Relaxed structures: Ag(111) on SrF2(110) (fluorite structure)

The metal film is strained to fit the substrate, and the learned potential PET-MAD placed it. DFT then relaxed the substrate's upper half and the film's two nearest planes, with the rest of the film rigid.

The substrate's slab alone (50 F and 25 Sr atoms), relaxed in r2SCAN+rVV10:
75
Lattice="0 5.7633 0 -20.3764 0 0 0 0 29.1612" pbc="T T F"
F -18.338 1.361 5.502
F -14.263 1.361 5.502
F -10.187 1.361 5.502
F -6.112 1.361 5.502
F -2.037 1.361 5.502
F -18.338 4.409 5.5
F -14.263 4.409 5.5
F -10.188 4.409 5.5
F -6.113 4.409 5.5
F -2.037 4.409 5.5
Sr -16.302 0.003 5.627
Sr -12.226 0.003 5.627
Sr -8.151 0.003 5.627
Sr -4.076 0.003 5.627
Sr -0.001 0.003 5.627
F -16.302 1.444 7.546
F -12.226 1.444 7.546
F -8.151 1.444 7.546
F -4.076 1.444 7.546
F -0.001 1.444 7.546
Sr -18.341 2.885 7.473
Sr -14.266 2.885 7.473
Sr -10.191 2.885 7.473
Sr -6.116 2.885 7.473
Sr -2.04 2.885 7.473
F -16.302 4.322 7.543
F -12.226 4.322 7.543
F -8.151 4.322 7.543
F -4.076 4.322 7.543
F -0.001 4.322 7.543
Sr -16.301 0 9.581
Sr -12.226 0 9.581
Sr -8.151 0 9.581
Sr -4.075 0 9.581
Sr 0 0 9.581
F -18.339 1.441 9.581
F -14.263 1.441 9.581
F -10.188 1.441 9.581
F -6.113 1.441 9.581
F -2.038 1.441 9.581
F -18.339 4.322 9.581
F -14.263 4.322 9.581
F -10.188 4.322 9.581
F -6.113 4.322 9.581
F -2.038 4.322 9.581
F -16.3 1.444 11.617
F -12.225 1.444 11.617
F -8.15 1.444 11.617
F -4.074 1.444 11.617
F 0.001 1.444 11.617
F -16.301 4.322 11.615
F -12.225 4.322 11.615
F -8.15 4.322 11.615
F -4.075 4.322 11.615
F 0 4.322 11.615
Sr -18.339 2.882 11.688
Sr -14.264 2.882 11.688
Sr -10.188 2.882 11.688
Sr -6.113 2.882 11.688
Sr -2.038 2.882 11.688
Sr -16.303 5.761 13.536
Sr -12.228 5.761 13.536
Sr -8.152 5.761 13.536
Sr -4.077 5.761 13.536
Sr -0.002 5.761 13.536
F -18.338 1.353 13.654
F -14.262 1.353 13.654
F -10.187 1.353 13.654
F -6.112 1.353 13.654
F -2.036 1.353 13.654
F -18.338 4.403 13.659
F -14.263 4.403 13.659
F -10.188 4.403 13.659
F -6.113 4.403 13.659
F -2.037 4.403 13.659

The strained film alone (64 Ag atoms), relaxed in r2SCAN+rVV10:
64
Lattice="0 5.7633 0 -20.3764 0 0 0 0 29.1612" pbc="T T F"
Ag -18.219 0.613 15.934
Ag -13.125 0.613 15.934
Ag -8.03 0.613 15.934
Ag -2.936 0.613 15.934
Ag -15.672 2.054 15.934
Ag -10.578 2.054 15.934
Ag -5.483 2.054 15.934
Ag -0.389 2.054 15.934
Ag -18.219 3.495 15.934
Ag -13.125 3.495 15.934
Ag -8.03 3.495 15.934
Ag -2.936 3.495 15.934
Ag -15.672 4.936 15.934
Ag -10.578 4.936 15.934
Ag -5.483 4.936 15.934
Ag -0.389 4.936 15.934
Ag -16.54 0.613 18.259
Ag -11.446 0.613 18.259
Ag -6.352 0.613 18.259
Ag -1.258 0.613 18.259
Ag -19.087 2.054 18.259
Ag -13.993 2.054 18.259
Ag -8.899 2.054 18.259
Ag -3.805 2.054 18.259
Ag -16.54 3.495 18.259
Ag -11.446 3.495 18.259
Ag -6.352 3.495 18.259
Ag -1.258 3.495 18.259
Ag -19.087 4.936 18.259
Ag -13.993 4.936 18.259
Ag -8.899 4.936 18.259
Ag -3.805 4.936 18.259
Ag -19.959 0.615 20.56
Ag -14.864 0.615 20.56
Ag -9.77 0.615 20.56
Ag -4.676 0.615 20.56
Ag -17.412 2.055 20.56
Ag -12.317 2.055 20.56
Ag -7.223 2.055 20.56
Ag -2.129 2.055 20.56
Ag -19.959 3.496 20.56
Ag -14.864 3.496 20.56
Ag -9.77 3.496 20.56
Ag -4.676 3.496 20.56
Ag -17.412 4.937 20.56
Ag -12.317 4.937 20.56
Ag -7.223 4.937 20.56
Ag -2.129 4.937 20.56
Ag -18.261 0.615 22.913
Ag -13.167 0.615 22.913
Ag -8.072 0.615 22.913
Ag -2.978 0.615 22.913
Ag -15.713 2.055 22.913
Ag -10.619 2.055 22.913
Ag -5.525 2.055 22.913
Ag -0.431 2.055 22.913
Ag -18.261 3.496 22.913
Ag -13.167 3.496 22.913
Ag -8.072 3.496 22.913
Ag -2.978 3.496 22.913
Ag -15.713 4.937 22.913
Ag -10.619 4.937 22.913
Ag -5.525 4.937 22.913
Ag -0.431 4.937 22.913
